Relaxed structures from a DFT study of O at the asymmetric 77° grain boundary (9 -5 -4 -3)/(-3 8 -5 -7) in hcp Ru

They can include metastable forms and reference structures, such as a clean host or a free molecule. Learned potentials proposed many of the starting structures, and made any amorphous part.

A form of the boundary (O4Ru204), relaxed in r2SCAN:
208
Lattice="8.3278 0 -0.0034 -1.3171 11.0508 0.0121 2.4528 0.3445 30.6379" pbc="T T T"
Ru 3.396 1.713 0.151
Ru -0.769 6.834 0.15
Ru 6.026 10.274 0.409
Ru 3.176 4.325 0.469
Ru 1.641 7.779 0.677
Ru 7.121 1.829 0.777
Ru 5.583 5.268 0.998
Ru 1.424 10.388 1.055
Ru 1.208 2.763 1.321
Ru 5.371 7.879 1.319
Ru 5.141 0.291 1.613
Ru 0.991 5.375 1.631
Ru -0.551 8.827 1.868
Ru 4.934 2.894 1.973
Ru 0.548 0.401 2.241
Ru 3.396 6.314 2.181
Ru 3.156 8.958 2.44
Ru 7.352 3.825 2.519
Ru 7.116 6.428 2.749
Ru 2.973 1.34 2.823
Ru 5.558 9.909 3.027
Ru 2.751 3.94 3.11
Ru 1.176 7.361 3.315
Ru 6.678 1.475 3.423
Ru 5.151 4.871 3.675
Ru 1 9.994 3.689
Ru 0.79 2.4 3.975
Ru 4.954 7.465 3.963
Ru 0.607 4.997 4.337
Ru 3.421 10.958 4.313
Ru 7.297 8.472 4.414
Ru 4.572 2.527 4.709
Ru 2.969 5.932 4.842
Ru 7.119 11.088 4.805
Ru 2.791 8.452 4.903
Ru 6.96 3.513 5.194
Ru 6.728 6.07 5.32
Ru 2.47 0.898 5.515
Ru 5.169 9.493 5.589
Ru 2.383 3.589 5.737
Ru 6.376 1.168 6.045
Ru 0.796 7.064 5.989
Ru 0.157 9.576 6.279
O 2.699 10.861 6.298
Ru 4.853 4.598 6.39
Ru 0.408 2.038 6.637
Ru 4.401 7.179 6.67
Ru 0.319 4.707 7.134
Ru 2.453 8.939 7.188
O 2 1.175 7.525
Ru 6.793 6.49 7.658
Ru 6.26 9.051 7.698
Ru 4.842 2.352 7.79
Ru 4.097 10.772 7.855
Ru 2.85 4.048 8.114
Ru 2.215 6.556 8.145
Ru 0.254 8.272 8.457
Ru -0.43 10.834 8.451
Ru 7.204 1.555 8.657
Ru 6.57 4.087 8.659
Ru 4.581 5.838 8.952
Ru 3.996 8.407 9.094
Ru 2.717 1.705 9.321
Ru 2.014 10.163 9.382
Ru 0.643 3.407 9.497
Ru 8.364 5.935 9.615
Ru 6.387 7.711 9.943
Ru 5.729 10.288 9.908
Ru 5.045 0.956 10.162
Ru 4.398 3.512 10.199
Ru 2.424 5.262 10.46
Ru 1.791 7.801 10.517
Ru 8.777 1.098 10.798
Ru -0.207 9.571 10.767
Ru 6.807 2.812 11.007
Ru 6.163 5.351 11.047
Ru 4.193 7.099 11.35
Ru 3.529 9.679 11.423
Ru 2.861 0.394 11.64
Ru 2.209 2.922 11.649
Ru 8.571 4.661 11.891
Ru 7.916 7.228 11.983
Ru 5.935 8.985 12.229
Ru 6.596 0.501 12.268
Ru 4.617 2.24 12.509
Ru 3.967 4.782 12.555
Ru 1.996 6.525 12.81
Ru 1.339 9.088 12.865
Ru 8.343 2.348 13.123
Ru 7.687 10.838 13.101
Ru 6.377 4.091 13.378
Ru 5.715 6.646 13.434
Ru 3.739 8.388 13.694
Ru 3.088 10.953 13.734
Ru 2.425 1.648 13.975
Ru 1.768 4.203 14.022
Ru 8.124 5.946 14.267
Ru 7.469 8.503 14.317
Ru 6.153 1.762 14.606
Ru 5.496 10.253 14.563
Ru 4.179 3.506 14.853
Ru 3.521 6.058 14.908
Ru 1.549 7.804 15.153
Ru 0.887 10.365 15.198
Ru 8.564 1.062 15.441
Ru 7.902 3.623 15.485
Ru 5.93 5.369 15.731
Ru 5.272 7.922 15.786
Ru 3.298 9.665 16.032
Ru 3.955 1.175 16.075
Ru 1.982 2.924 16.321
Ru 1.327 5.481 16.371
Ru 7.683 7.225 16.616
Ru 7.026 9.779 16.664
Ru 6.363 0.474 16.904
Ru 5.712 3.04 16.944
Ru 3.736 4.782 17.205
Ru 3.074 7.336 17.261
Ru 1.764 0.59 17.538
Ru 1.108 9.08 17.515
Ru 8.112 2.34 17.774
Ru 7.455 4.902 17.829
Ru 5.484 6.646 18.083
Ru 4.834 9.187 18.13
Ru 3.516 2.442 18.409
Ru 2.855 10.927 18.371
Ru 1.535 4.199 18.656
Ru 0.881 6.766 18.748
Ru 7.242 8.505 18.99
Ru 6.59 11.033 18.999
Ru 5.922 1.748 19.216
Ru 5.258 4.329 19.289
Ru 3.288 6.077 19.592
Ru 2.644 8.616 19.632
Ru 0.674 10.329 19.84
Ru 9.658 1.856 19.871
Ru 7.66 3.626 20.122
Ru 7.027 6.166 20.179
Ru 5.053 7.915 20.44
Ru 4.406 10.472 20.477
Ru 3.722 1.14 20.731
Ru 3.064 3.717 20.696
Ru 1.087 5.492 21.024
Ru 8.808 8.02 21.142
Ru 7.437 1.264 21.257
Ru 6.734 9.723 21.318
Ru 5.455 3.02 21.545
Ru 4.87 5.589 21.687
Ru 2.881 7.34 21.979
Ru 2.247 9.872 21.982
Ru 9.881 0.593 22.188
Ru 9.197 3.155 22.182
Ru 7.236 4.872 22.493
Ru 6.601 7.38 22.524
Ru 5.354 0.655 22.784
Ru 4.609 9.075 22.849
Ru 3.191 2.376 22.941
Ru 2.658 4.937 22.981
O 7.451 10.252 23.113
Ru 6.998 2.488 23.45
Ru 9.132 6.721 23.505
Ru 5.05 4.248 23.968
Ru 9.043 9.39 24.002
Ru 4.598 6.83 24.248
O 6.752 0.566 24.34
Ru 9.295 1.851 24.359
Ru 8.655 4.364 24.649
Ru 3.075 10.259 24.593
Ru 7.068 7.838 24.902
Ru 4.282 1.935 25.049
Ru 6.981 10.53 25.123
Ru 2.723 5.357 25.318
Ru 2.491 7.915 25.445
Ru 6.66 2.975 25.735
Ru 2.332 0.339 25.833
Ru 6.482 5.496 25.796
Ru 4.879 8.9 25.93
Ru 2.154 2.955 26.224
Ru 6.03 0.47 26.325
Ru 8.844 6.43 26.302
Ru 4.497 3.962 26.675
Ru 8.661 9.027 26.663
Ru 8.451 1.433 26.95
Ru 4.3 6.556 26.963
Ru 2.773 9.953 27.215
Ru 8.275 4.067 27.323
Ru 6.7 7.487 27.528
Ru 3.893 1.518 27.612
Ru 6.478 10.088 27.816
Ru 2.335 5 27.89
Ru 2.099 7.602 28.119
Ru 6.295 2.469 28.198
Ru 8.904 11.026 28.398
Ru 6.055 5.113 28.457
Ru 4.517 8.533 28.666
Ru 10.002 2.6 28.771
Ru 8.46 6.052 29.007
Ru 4.31 11.136 29.026
Ru 4.08 3.548 29.319
Ru 8.243 8.664 29.318
Ru 8.027 1.039 29.583
Ru 3.868 6.159 29.641
Ru 2.33 9.598 29.862
Ru 7.811 3.648 29.962
Ru 3.425 1.153 30.229
Ru 6.275 7.102 30.169
Ru 10.22 4.593 30.488
Ru 6.055 9.714 30.488
